Relaxed structures from a DFT study of these cases:
- Cu on In's site with added H near the interface of amorphous Al2O3 on bixbyite In2O3(001)
- Cu on In's site near the interface of amorphous Al2O3 on bixbyite In2O3(001)

They can include metastable forms and reference structures, such as a clean host or a free molecule. Learned potentials proposed many of the starting structures, and made any amorphous part.

A periodic cell (Al44CuHIn47O138, charge +1, net moment 2 μB), relaxed in r2SCAN:
231
Lattice="10.1571 0 0 0 10.1571 0 0 0 26.5713" pbc="T T T"
O 6.691 4.113 0.059
O 2.111 4.534 0.151
O 3.889 9.343 0.32
In 0.179 4.94 1.001
In 2.62 7.721 0.977
In 0.205 9.791 1.069
In 7.947 2.705 1.167
In 2.747 2.765 1.177
In 5.295 5.398 1.165
In 7.617 7.709 1.173
In 5.252 0.495 1.294
O 9.314 1.219 2.076
O 1.2 6.406 2.121
O 6.324 9.07 2.132
O 4.25 3.973 2.195
O 3.992 6.743 2.304
O 1.711 9.133 2.412
O 3.657 1.3 2.544
O 8.808 4.15 2.479
O 6.755 6.284 2.495
O 9.082 8.631 2.472
O 6.517 1.714 2.588
O 1.397 3.618 2.588
In 7.837 0.106 3.342
In 2.676 5.209 3.311
In 10.013 2.687 3.678
In 0.485 7.732 3.67
In 5.516 7.716 3.665
In 4.933 2.65 3.764
In 2.663 0.134 4
In 7.798 5.211 4.048
O 4.006 8.697 4.734
O 8.762 1.277 4.849
O 1.367 1.712 4.816
O 6.456 3.663 4.814
O 9.104 6.796 4.818
O 6.79 9.167 4.844
O 3.67 4.117 4.888
O 1.734 6.333 4.862
O 6.328 6.418 5.23
O 1.256 9.101 5.207
O 4.104 1.316 5.27
O 9.225 4.029 5.255
In 0.165 0.503 6.217
In 2.702 2.697 6.238
In 7.787 2.695 6.229
In 0.163 5.577 6.243
In 2.689 7.755 6.215
In 7.749 7.762 6.224
In 5.234 9.951 6.208
In 5.225 4.888 6.251
O 9.176 9.131 7.143
O 6.343 1.359 7.165
O 1.284 4.046 7.216
O 4.102 6.423 7.2
O 3.65 9.194 7.529
O 1.725 1.271 7.568
O 9.125 1.735 7.636
O 6.815 4.126 7.554
O 8.748 6.371 7.606
O 1.345 6.816 7.638
O 6.414 8.743 7.622
O 4.028 3.661 7.678
In 7.75 0.179 8.398
In 2.666 5.231 8.483
In 9.976 7.851 8.719
In 0.506 2.698 8.768
In 5.581 2.706 8.779
In 4.877 7.779 8.758
In 2.69 0.157 9.1
In 7.797 5.226 9.117
O 6.475 6.822 9.829
O 6.798 1.296 9.937
O 4.022 1.725 9.913
O 9.132 3.709 9.876
O 1.339 8.769 9.87
O 8.725 9.241 9.918
O 1.682 4.086 10.028
O 3.664 6.374 9.962
O 1.256 1.354 10.344
O 6.376 4.072 10.306
O 4.098 9.139 10.31
O 9.28 6.57 10.387
H 10.005 6.458 11.051
In 5.188 0.542 11.326
In 2.699 2.664 11.346
In 7.79 2.724 11.29
In 5.264 5.616 11.297
In 2.666 7.811 11.301
In 7.693 7.857 11.29
In 0.12 10.008 11.31
Cu 0.197 4.27 11.35
O 4.133 4.047 12.153
O 6.263 9.155 12.242
O 1.194 6.463 12.269
O 9.18 1.377 12.377
O 6.417 1.834 12.623
O 8.835 4.104 12.617
O 6.822 6.378 12.597
O 9.087 8.782 12.643
O 1.682 9.225 12.648
O 4.029 6.886 12.684
O 3.631 1.32 12.848
O 1.393 3.609 12.797
In 2.67 5.295 13.333
In 7.671 0.159 13.433
In 4.92 2.795 13.832
In 0.414 7.727 13.779
In 5.492 7.768 13.941
In 9.985 2.734 13.955
In 7.927 5.331 14.118
In 2.539 0.092 14.272
O 3.871 4.369 14.789
O 8.935 7 14.889
O 6.963 8.991 14.873
O 6.731 3.615 15.039
O 4.14 9.094 15.014
O 1.068 1.437 15.114
O 8.676 1.156 15.201
O 5.792 1.306 15.18
O 2.073 6.317 15.218
O 6.152 6.204 15.253
O 9.352 4.184 15.376
O 1.094 8.93 15.43
Al 7.252 2.05 15.772
Al 7.977 8.085 15.924
Al 4.758 0.222 16.065
Al 10.128 0.194 16.103
Al 6.003 4.764 16.203
O 3.341 1.237 16.326
Al 3.075 5.004 16.256
O 1.635 3.929 16.447
Al 1.688 7.382 16.63
Al 1.893 2.137 16.762
Al 0.077 4.814 16.753
O 9.107 9.077 16.912
O 4.629 4.12 17.128
O 0.164 6.541 17.252
O 7.024 7.653 17.346
O 7.445 4.899 17.36
O 0.587 1.123 17.549
O 7.316 2.12 17.542
O 5.625 10.002 17.521
O 3.022 6.273 17.563
O 1.418 8.587 17.979
Al 9.824 8.125 18.324
Al 8.002 3.53 18.407
O 9.776 3.992 18.375
Al 7.434 6.324 18.372
O 2.401 2.824 18.53
Al 5.852 8.449 18.467
Al 4.128 3.241 18.562
Al 6.521 0.885 18.691
O 4.169 8.229 18.949
O 5.926 6.515 19.236
Al 0.708 0.719 19.279
Al 3.773 6.421 19.265
Al 2.555 8.764 19.282
O 4.996 1.855 19.376
O 8.742 6.956 19.426
Al 1.069 3.591 19.468
O 6.811 9.441 19.568
O 9.716 9.517 19.621
O 6.9 3.959 19.706
O 4.175 4.592 19.691
O 2.407 0.288 19.771
O 7.693 1.474 20.021
O 2.165 7.254 20.101
O 0.253 2.183 20.218
O 1.787 4.714 20.646
Al 5.864 5.296 20.594
Al 8.208 9.875 20.641
Al 3.905 1.017 20.748
Al 6.468 2.58 20.887
O 4.346 6.343 21.194
Al 8.456 6.81 21.225
Al 1.501 6.315 21.427
O 3.062 2.424 21.529
Al 3.584 4.225 21.473
Al 9.272 2.297 21.632
O 5.53 1.208 21.707
O 7.174 5.753 21.747
O 5.401 3.93 21.771
O 7.863 8.41 21.785
O 3.703 9.487 21.756
O 9.946 6.149 21.948
O 9.115 0.558 22.041
O 7.751 3.018 22.065
Al 3.951 7.733 22.169
O 0.177 3.381 22.616
O 2.31 7.3 22.727
Al 1.875 2.792 22.915
O 1.452 0.915 22.969
Al 6.822 4.222 23.07
O 2.803 4.452 23.075
Al 2.905 10.124 23.187
Al 6.963 8.328 23.332
Al 10.112 0.047 23.4
Al 5.696 1.161 23.442
Al 9.87 4.969 23.375
O 5.215 7.823 23.47
O 0.052 8.533 23.943
O 6.887 10.029 23.994
O 4.092 0.864 24.127
O 6.167 2.7 24.121
O 8.309 4.702 24.123
O 5.906 5.333 24.248
O 0.843 5.804 24.49
O 7.859 7.326 24.451
Al 1.708 7.589 24.469
O 2.524 9.22 24.605
O 1.727 2.982 24.692
O 9.472 1.026 24.8
Al 2.462 4.765 24.936
Al 4.904 6.666 24.855
O 3.175 6.647 25.237
Al 7.889 0.388 25.388
Al 7.419 5.689 25.36
Al 9.384 7.755 25.388
Al 0.491 2.158 25.597
O 4.284 4.363 25.596
Al 3.227 0.356 25.738
Al 5.53 2.996 25.726
O 6.012 6.797 26.299
O 0.872 7.992 26.283
O 8.562 9.162 26.318
O 6.862 1.356 26.416
O 1.602 1.049 26.542
O 4.262 1.867 26.471
O 8.786 6.318 26.535
O 9.659 3.203 26.557

A periodic cell (Al44CuHIn47O138, charge +1, net moment 2 μB), relaxed in r2SCAN:
231
Lattice="10.1571 0 0 0 10.1571 0 0 0 26.5713" pbc="T T T"
O 6.489 4.027 0.127
O 1.97 4.526 0.273
O 3.886 9.482 0.343
In 2.687 7.777 0.939
In 7.883 2.698 1.112
In 0.088 4.969 1.073
In 7.606 7.76 1.132
In 0.221 9.837 1.056
In 5.3 0.578 1.241
In 2.713 2.789 1.228
In 5.356 5.437 1.252
O 9.324 1.243 2.099
O 1.203 6.439 2.141
O 6.318 9.101 2.136
O 4.21 4.038 2.232
O 4.014 6.798 2.331
O 1.726 9.172 2.41
O 3.674 1.342 2.547
O 8.75 4.135 2.487
O 6.803 6.34 2.529
O 9.08 8.657 2.47
O 6.517 1.743 2.628
O 1.384 3.631 2.684
In 7.836 0.121 3.319
In 2.666 5.247 3.304
In 0.489 7.763 3.644
In 9.988 2.672 3.676
In 5.533 7.758 3.663
In 4.929 2.681 3.758
In 2.674 0.154 3.982
In 7.801 5.221 4.061
O 1.358 1.701 4.838
O 6.452 3.675 4.844
O 9.122 6.805 4.828
O 4.02 8.724 4.757
O 8.754 1.263 4.882
O 3.671 4.143 4.914
O 1.743 6.35 4.881
O 6.81 9.186 4.862
O 1.264 9.104 5.212
O 4.114 1.335 5.282
O 9.218 4.026 5.272
O 6.336 6.435 5.252
In 0.165 0.487 6.217
In 2.702 2.707 6.215
In 7.788 2.685 6.231
In 5.232 4.894 6.247
In 0.178 5.577 6.216
In 2.692 7.769 6.202
In 7.773 7.773 6.216
In 5.246 9.961 6.198
O 6.355 1.345 7.196
O 1.283 4.043 7.217
O 4.109 6.429 7.21
O 9.206 9.114 7.198
O 3.663 9.192 7.542
O 1.731 1.275 7.576
O 6.822 4.112 7.581
O 8.757 6.352 7.611
O 1.359 6.813 7.645
O 6.433 8.738 7.632
O 9.119 1.727 7.677
O 4.026 3.664 7.699
In 7.771 0.139 8.417
In 2.674 5.245 8.452
In 0.527 2.687 8.748
In 4.896 7.775 8.736
In 5.583 2.685 8.768
In 9.982 7.756 8.762
In 2.693 0.155 9.082
In 7.794 5.224 9.119
O 6.462 6.798 9.848
O 4.018 1.729 9.923
O 9.152 3.638 9.923
O 1.343 8.747 9.9
O 6.811 1.257 9.958
O 1.628 4.162 10.016
O 3.656 6.385 9.969
O 8.73 9.123 9.952
O 1.248 1.339 10.349
O 6.384 4.043 10.316
O 4.123 9.154 10.296
O 9.339 6.308 10.457
Cu 0.069 4.603 11.248
In 5.192 0.533 11.332
In 2.658 2.671 11.315
In 7.765 2.687 11.309
In 5.235 5.58 11.272
In 7.719 7.763 11.319
In 2.736 7.87 11.288
In 0.121 9.975 11.322
H 0.334 6.621 11.499
O 4.095 4.026 12.145
O 1.066 6.491 12.194
O 6.261 9.113 12.241
O 9.159 1.35 12.38
O 1.26 3.685 12.644
O 8.778 4.152 12.571
O 6.747 6.353 12.61
O 6.396 1.806 12.653
O 3.944 6.839 12.696
O 9.096 8.742 12.659
O 1.68 9.155 12.68
O 3.584 1.31 12.831
In 2.655 5.237 13.32
In 7.651 0.108 13.448
In 4.884 2.728 13.871
In 9.956 2.731 13.908
In 0.394 7.733 13.879
In 5.465 7.73 13.95
In 7.85 5.309 14.127
In 2.537 0.077 14.294
O 3.715 4.227 14.766
O 8.866 6.987 14.868
O 6.937 8.953 14.895
O 4.122 9.025 15
O 1.029 1.436 15.063
O 6.684 3.569 15.067
O 1.978 6.329 15.112
O 8.647 1.128 15.194
O 5.764 1.231 15.2
O 6.053 6.125 15.237
O 9.305 4.174 15.3
O 1.084 8.946 15.463
Al 7.213 1.996 15.78
Al 7.969 8.078 15.962
Al 4.75 0.119 16.093
Al 10.101 0.192 16.101
O 3.309 1.156 16.234
Al 6.029 4.74 16.269
Al 3.027 4.896 16.259
O 1.556 3.878 16.387
Al 1.641 7.314 16.64
Al 1.889 2.097 16.717
Al 0.008 4.78 16.706
O 9.108 9.069 16.925
O 4.601 4.078 17.077
O 0.086 6.51 17.175
O 7.46 4.868 17.385
O 7.039 7.582 17.354
O 0.608 1.089 17.526
O 7.27 2.06 17.54
O 2.836 6.14 17.542
O 5.555 9.883 17.581
O 1.448 8.499 18.012
O 9.743 3.928 18.294
O 2.435 2.788 18.433
Al 7.985 3.451 18.419
Al 7.587 6.311 18.408
Al 9.852 8.142 18.366
Al 4.159 3.197 18.544
Al 5.839 8.282 18.58
Al 6.492 0.807 18.71
O 4.12 7.97 18.944
Al 0.748 0.71 19.27
Al 1.079 3.595 19.332
Al 2.592 8.719 19.338
O 4.994 1.81 19.358
Al 3.317 6.211 19.357
O 6.208 6.599 19.404
O 8.9 6.952 19.445
O 4.271 4.574 19.625
O 6.804 9.403 19.596
O 9.73 9.542 19.603
O 2.453 0.273 19.745
O 6.917 3.919 19.71
O 7.707 1.455 20.01
O 0.298 2.202 20.159
O 1.863 4.907 20.195
O 2.095 7.331 20.282
Al 5.938 5.329 20.6
Al 8.226 9.84 20.655
Al 3.933 1.018 20.765
Al 6.493 2.575 20.909
O 4.284 6.262 21.205
Al 8.569 6.788 21.256
Al 3.699 4.253 21.405
O 3.102 2.489 21.489
Al 9.276 2.278 21.566
Al 1.661 6.174 21.624
O 5.542 1.231 21.72
O 7.31 5.682 21.734
O 5.448 3.95 21.775
O 7.9 8.377 21.793
O 3.743 9.502 21.758
O 9.172 0.546 22.006
O 10.055 6.121 21.998
O 7.766 2.957 22.091
Al 3.996 7.722 22.187
O 0.157 3.396 22.501
O 2.485 4.687 22.652
Al 1.838 2.868 22.806
O 1.5 0.982 22.934
O 2.403 7.361 22.85
Al 6.949 4.244 23.081
Al 2.942 0.002 23.193
Al 6.951 8.301 23.34
Al 0.011 0.087 23.39
Al 9.97 4.962 23.401
Al 5.741 1.195 23.468
O 5.226 7.744 23.483
O 0.12 8.584 23.949
O 6.911 10.03 23.974
O 4.118 0.932 24.111
O 6.177 2.738 24.156
O 8.444 4.676 24.166
O 6.134 5.397 24.168
O 7.959 7.384 24.435
Al 1.766 7.714 24.53
O 1.672 3.168 24.591
O 0.867 5.885 24.561
O 2.509 9.359 24.651
O 9.503 1.068 24.773
Al 4.842 6.369 24.884
Al 2.337 4.884 25.161
O 4.118 4.595 25.298
Al 7.503 5.803 25.256
Al 7.937 0.362 25.369
O 3.145 6.82 25.445
Al 9.461 7.783 25.39
Al 0.483 2.263 25.564
Al 5.282 3.281 25.568
Al 3.244 0.482 25.741
O 6.033 6.743 26.289
O 0.889 8.084 26.325
O 8.623 9.158 26.307
O 4.236 2.016 26.429
O 1.607 1.181 26.522
O 6.958 1.178 26.519
O 8.803 6.346 26.541
O 9.605 3.231 26.56

A periodic cell (Al44CuHIn47O138, charge +2, net moment 1 μB), relaxed in r2SCAN:
231
Lattice="10.1571 0 0 0 10.1571 0 0 0 26.5713" pbc="T T T"
O 6.698 4.115 0.065
O 2.12 4.543 0.161
O 3.897 9.348 0.323
In 0.184 4.948 0.997
In 2.631 7.721 0.972
In 0.215 9.791 1.069
In 7.954 2.707 1.169
In 2.753 2.767 1.174
In 5.303 5.399 1.167
In 7.623 7.712 1.175
In 5.264 0.497 1.292
O 9.324 1.219 2.089
O 1.207 6.407 2.128
O 6.333 9.072 2.142
O 4.257 3.976 2.201
O 4 6.746 2.309
O 1.72 9.132 2.42
O 3.668 1.302 2.548
O 8.818 4.149 2.488
O 6.764 6.284 2.504
O 9.088 8.629 2.482
O 6.529 1.714 2.598
O 1.41 3.615 2.596
In 7.847 0.105 3.342
In 2.685 5.209 3.302
In 10.024 2.683 3.674
In 0.495 7.734 3.669
In 5.526 7.715 3.661
In 4.941 2.649 3.759
In 2.671 0.136 3.996
In 7.809 5.209 4.048
O 4.023 8.7 4.74
O 1.375 1.712 4.828
O 6.464 3.659 4.822
O 9.121 6.793 4.842
O 8.776 1.268 4.867
O 3.676 4.118 4.894
O 1.749 6.332 4.866
O 6.806 9.166 4.854
O 6.345 6.418 5.243
O 1.268 9.103 5.218
O 4.115 1.319 5.279
O 9.235 4.023 5.266
In 0.178 0.507 6.224
In 2.712 2.696 6.234
In 7.798 2.679 6.22
In 5.232 4.883 6.235
In 0.184 5.568 6.233
In 2.704 7.759 6.202
In 7.764 7.763 6.223
In 5.248 9.949 6.2
O 6.36 1.345 7.179
O 1.295 4.045 7.232
O 4.122 6.425 7.202
O 9.192 9.133 7.163
O 3.666 9.191 7.535
O 1.729 1.282 7.586
O 6.821 4.104 7.553
O 8.771 6.358 7.649
O 1.364 6.819 7.634
O 6.437 8.737 7.632
O 9.129 1.75 7.677
O 4.04 3.662 7.684
In 7.768 0.166 8.412
In 2.693 5.247 8.459
In 4.902 7.78 8.746
In 9.998 7.834 8.708
In 0.517 2.717 8.786
In 5.588 2.683 8.767
In 2.7 0.156 9.091
In 7.772 5.197 9.088
O 6.508 6.801 9.837
O 4.023 1.734 9.915
O 1.347 8.753 9.892
O 8.737 9.175 9.933
O 6.824 1.292 9.953
O 9.192 3.745 9.971
O 1.673 4.178 10.036
O 3.692 6.382 9.963
O 1.256 1.352 10.349
O 6.392 4.057 10.308
O 4.118 9.15 10.305
O 9.423 6.48 10.482
H 10.097 6.781 11.139
In 5.192 0.558 11.33
In 2.678 2.681 11.318
In 7.808 2.731 11.31
In 5.267 5.599 11.296
In 2.713 7.821 11.284
In 7.68 7.846 11.309
In 0.129 9.993 11.325
Cu 0.187 4.691 11.354
O 4.115 4.043 12.154
O 6.259 9.16 12.246
O 1.139 6.348 12.258
O 9.175 1.374 12.385
O 6.413 1.846 12.631
O 8.824 4.189 12.61
O 6.79 6.386 12.608
O 9.103 8.75 12.645
O 1.289 3.649 12.671
O 4.002 6.872 12.69
O 1.685 9.133 12.664
O 3.589 1.325 12.836
In 2.684 5.279 13.342
In 7.664 0.151 13.443
In 0.415 7.694 13.835
In 4.9 2.769 13.851
In 9.958 2.753 13.943
In 5.471 7.766 13.961
In 7.88 5.34 14.15
In 2.521 0.088 14.281
O 3.769 4.284 14.787
O 8.907 7 14.901
O 6.956 8.979 14.873
O 4.125 9.086 15.011
O 1.05 1.464 15.089
O 6.704 3.606 15.054
O 8.659 1.159 15.195
O 5.778 1.285 15.176
O 6.077 6.165 15.249
O 2.043 6.347 15.185
O 9.333 4.192 15.364
O 1.075 8.958 15.431
Al 7.231 2.038 15.78
Al 7.979 8.106 15.944
Al 4.74 0.209 16.075
Al 10.114 0.211 16.105
Al 6.013 4.754 16.249
O 3.315 1.226 16.298
Al 3.056 4.983 16.269
O 1.6 3.939 16.446
Al 1.684 7.37 16.652
Al 1.883 2.149 16.761
Al 0.042 4.812 16.765
O 9.101 9.094 16.922
O 4.608 4.115 17.12
O 0.148 6.543 17.244
O 7.021 7.638 17.341
O 7.456 4.893 17.371
O 0.581 1.134 17.543
O 7.294 2.119 17.541
O 5.614 9.988 17.523
O 2.999 6.266 17.55
O 1.414 8.587 17.978
Al 9.82 8.14 18.339
Al 7.996 3.508 18.433
O 9.764 3.99 18.383
Al 7.449 6.323 18.386
O 2.394 2.834 18.519
Al 5.848 8.431 18.48
Al 4.121 3.244 18.574
Al 6.503 0.88 18.698
O 4.155 8.216 18.938
O 5.94 6.527 19.242
Al 0.704 0.731 19.281
Al 3.742 6.421 19.277
Al 2.549 8.771 19.288
O 4.981 1.851 19.37
O 8.752 6.966 19.433
Al 1.066 3.599 19.476
O 6.807 9.441 19.57
O 9.713 9.531 19.621
O 6.884 3.967 19.706
O 4.17 4.603 19.688
O 2.403 0.296 19.766
O 7.683 1.486 20.007
O 2.149 7.256 20.097
O 0.25 2.193 20.222
O 1.788 4.723 20.645
Al 5.861 5.311 20.602
Al 8.204 9.886 20.646
Al 3.903 1.022 20.755
Al 6.47 2.59 20.895
O 4.341 6.355 21.189
Al 8.459 6.82 21.237
Al 1.501 6.321 21.437
O 3.061 2.432 21.528
Al 3.584 4.229 21.48
Al 9.283 2.308 21.65
O 5.532 1.216 21.707
O 5.4 3.941 21.773
O 7.175 5.762 21.75
O 7.865 8.42 21.789
O 3.701 9.493 21.755
O 9.114 0.569 22.042
O 9.948 6.154 21.957
O 7.757 3.03 22.062
Al 3.956 7.741 22.178
O 0.186 3.39 22.627
O 2.315 7.307 22.731
Al 1.881 2.797 22.926
O 1.453 0.923 22.971
Al 6.826 4.23 23.076
O 2.805 4.46 23.08
Al 2.905 10.13 23.191
Al 6.967 8.335 23.338
Al 10.113 0.052 23.402
Al 5.699 1.166 23.445
Al 9.875 4.977 23.386
O 5.219 7.828 23.474
O 0.057 8.539 23.948
O 6.891 10.036 23.999
O 4.094 0.872 24.126
O 6.172 2.706 24.122
O 8.312 4.707 24.128
O 5.91 5.34 24.254
O 0.849 5.812 24.5
O 7.863 7.332 24.456
Al 1.712 7.597 24.474
O 2.528 9.226 24.61
O 1.736 2.988 24.702
O 9.476 1.03 24.803
Al 2.468 4.773 24.944
Al 4.909 6.674 24.863
O 3.179 6.658 25.248
Al 7.894 0.392 25.392
Al 7.424 5.696 25.364
Al 9.389 7.76 25.391
Al 0.497 2.16 25.602
O 4.293 4.375 25.6
Al 3.234 0.36 25.741
Al 5.534 3.004 25.727
O 6.02 6.802 26.307
O 0.876 8 26.292
O 8.568 9.166 26.326
O 6.869 1.358 26.425
O 1.609 1.053 26.549
O 4.27 1.872 26.473
O 8.793 6.321 26.54
O 9.667 3.205 26.566

A periodic cell (Al44CuHIn47O138, charge +1), relaxed in r2SCAN:
231
Lattice="10.1571 0 0 0 10.1571 0 0 0 26.5713" pbc="T T T"
O 6.484 4.031 0.136
O 1.965 4.54 0.272
O 3.877 9.489 0.35
In 2.678 7.783 0.941
In 7.876 2.705 1.116
In 0.082 4.978 1.071
In 7.596 7.766 1.131
In 0.212 9.844 1.059
In 5.291 0.588 1.245
In 2.705 2.801 1.227
In 5.342 5.442 1.25
O 9.314 1.25 2.104
O 1.19 6.447 2.148
O 6.307 9.109 2.135
O 4.197 4.049 2.243
O 4 6.804 2.333
O 1.713 9.179 2.415
O 8.74 4.146 2.492
O 6.788 6.35 2.529
O 9.066 8.666 2.474
O 3.66 1.353 2.55
O 6.503 1.753 2.634
O 1.373 3.641 2.682
In 7.822 0.131 3.32
In 2.649 5.256 3.309
In 0.471 7.771 3.648
In 9.973 2.689 3.674
In 5.513 7.771 3.658
In 4.912 2.689 3.763
In 2.656 0.167 3.982
In 7.786 5.237 4.06
O 1.342 1.724 4.842
O 6.432 3.696 4.842
O 9.1 6.819 4.835
O 3.999 8.733 4.755
O 8.733 1.286 4.878
O 3.647 4.15 4.928
O 1.72 6.355 4.89
O 6.785 9.202 4.86
O 6.309 6.448 5.249
O 1.245 9.118 5.211
O 4.09 1.347 5.288
O 9.208 4.043 5.283
In 0.144 0.508 6.201
In 2.684 2.716 6.23
In 7.763 2.707 6.224
In 0.152 5.597 6.234
In 2.673 7.779 6.202
In 7.736 7.784 6.212
In 5.219 9.97 6.2
In 5.206 4.912 6.251
O 6.325 1.371 7.185
O 4.08 6.439 7.214
O 9.163 9.148 7.159
O 1.264 4.064 7.271
O 3.64 9.201 7.542
O 1.709 1.274 7.577
O 6.795 4.133 7.58
O 8.732 6.385 7.621
O 6.401 8.751 7.634
O 9.091 1.754 7.67
O 3.991 3.68 7.722
O 1.331 6.833 7.651
In 7.73 0.174 8.397
In 2.641 5.262 8.469
In 0.5 2.665 8.746
In 4.861 7.782 8.75
In 9.96 7.859 8.72
In 5.56 2.707 8.771
In 2.676 0.145 9.095
In 7.772 5.253 9.114
O 6.444 6.821 9.848
O 6.775 1.283 9.95
O 4.014 1.708 9.915
O 9.161 3.733 9.926
O 1.323 8.772 9.883
O 8.707 9.243 9.932
O 3.63 6.351 9.969
O 1.583 4.08 10.114
O 6.392 4.062 10.315
O 4.085 9.125 10.319
O 1.244 1.358 10.359
O 9.265 6.562 10.393
H 9.99 6.436 11.053
In 5.175 0.513 11.337
In 7.742 2.679 11.289
Cu 0.167 4.144 11.338
In 5.248 5.599 11.293
In 2.655 7.808 11.308
In 7.689 7.85 11.296
In 0.112 9.996 11.319
In 2.717 2.624 11.354
O 4.11 4.029 12.139
O 1.189 6.465 12.274
O 6.253 9.13 12.262
O 9.153 1.369 12.38
O 8.889 4.088 12.531
O 6.396 1.812 12.649
O 6.836 6.334 12.586
O 9.081 8.778 12.65
O 1.309 3.629 12.725
O 4.042 6.869 12.673
O 1.679 9.219 12.657
O 3.618 1.296 12.849
In 2.664 5.304 13.318
In 7.655 0.126 13.46
In 0.41 7.721 13.791
In 4.9 2.746 13.88
In 9.961 2.671 13.977
In 5.497 7.732 13.962
In 7.912 5.327 14.113
In 2.559 0.045 14.301
O 3.727 4.234 14.749
O 8.915 6.997 14.864
O 6.969 8.954 14.902
O 4.153 9.026 15.015
O 1.064 1.4 15.085
O 6.729 3.573 15.055
O 8.676 1.139 15.205
O 5.792 1.235 15.199
O 6.112 6.127 15.225
O 2.104 6.298 15.209
O 9.34 4.194 15.288
O 1.098 8.901 15.441
Al 7.234 2.001 15.791
Al 8.005 8.072 15.962
Al 4.776 0.126 16.099
Al 10.149 0.158 16.115
O 3.34 1.159 16.249
Al 3.034 4.929 16.245
Al 6.063 4.744 16.258
O 1.576 3.866 16.394
Al 1.921 2.095 16.736
Al 0.039 4.78 16.714
Al 1.666 7.307 16.656
O 9.133 9.065 16.936
O 4.632 4.088 17.066
O 0.104 6.508 17.188
O 7.487 4.867 17.386
O 7.062 7.584 17.355
O 0.637 1.079 17.536
O 7.292 2.066 17.548
O 2.847 6.119 17.603
O 5.584 9.889 17.584
O 1.465 8.505 18.015
O 9.769 3.928 18.303
O 2.462 2.791 18.447
Al 8.008 3.456 18.428
Al 7.603 6.311 18.41
Al 9.872 8.134 18.376
Al 4.186 3.213 18.535
Al 5.861 8.288 18.582
Al 6.511 0.812 18.718
O 4.143 7.987 18.959
Al 0.762 0.707 19.281
Al 1.105 3.593 19.347
Al 2.606 8.719 19.345
O 5.015 1.821 19.363
Al 3.355 6.221 19.374
O 6.221 6.599 19.404
O 8.912 6.949 19.453
O 4.297 4.577 19.631
O 6.824 9.407 19.601
O 9.748 9.537 19.614
O 6.938 3.924 19.717
O 2.467 0.274 19.753
O 7.724 1.46 20.019
O 0.312 2.201 20.167
O 1.894 4.882 20.245
O 2.106 7.326 20.285
Al 5.947 5.327 20.601
Al 8.242 9.84 20.662
Al 3.942 1.024 20.766
Al 6.499 2.579 20.911
O 4.293 6.27 21.207
Al 8.576 6.789 21.261
Al 3.694 4.253 21.406
O 3.108 2.487 21.501
Al 9.281 2.281 21.569
Al 1.671 6.175 21.634
O 5.55 1.233 21.724
O 7.314 5.686 21.742
O 5.453 3.952 21.779
O 7.909 8.379 21.8
O 3.75 9.506 21.766
O 9.178 0.549 22.013
O 10.063 6.123 22.002
O 7.77 2.959 22.099
Al 4.001 7.728 22.19
O 0.164 3.4 22.506
O 2.508 4.687 22.689
Al 1.845 2.871 22.818
O 1.502 0.987 22.944
O 2.408 7.365 22.854
Al 6.949 4.246 23.084
Al 2.946 0.007 23.197
Al 6.954 8.304 23.342
Al 0.014 0.091 23.398
Al 9.969 4.965 23.404
Al 5.742 1.198 23.471
O 5.23 7.746 23.488
O 0.12 8.586 23.954
O 6.911 10.033 23.979
O 4.12 0.936 24.118
O 6.177 2.741 24.163
O 8.444 4.679 24.171
O 6.132 5.397 24.174
O 7.959 7.387 24.439
Al 1.766 7.719 24.532
O 1.671 3.168 24.604
O 0.864 5.891 24.564
O 2.507 9.364 24.655
O 9.501 1.07 24.781
Al 4.842 6.375 24.887
Al 2.338 4.888 25.154
O 4.121 4.603 25.319
Al 7.502 5.806 25.259
Al 7.934 0.366 25.374
O 3.144 6.827 25.445
Al 9.46 7.785 25.393
Al 0.477 2.267 25.571
Al 5.281 3.284 25.573
Al 3.239 0.487 25.745
O 6.031 6.749 26.293
O 0.886 8.09 26.33
O 8.619 9.161 26.31
O 4.23 2.022 26.434
O 1.601 1.186 26.529
O 6.954 1.181 26.525
O 8.799 6.351 26.546
O 9.6 3.235 26.567
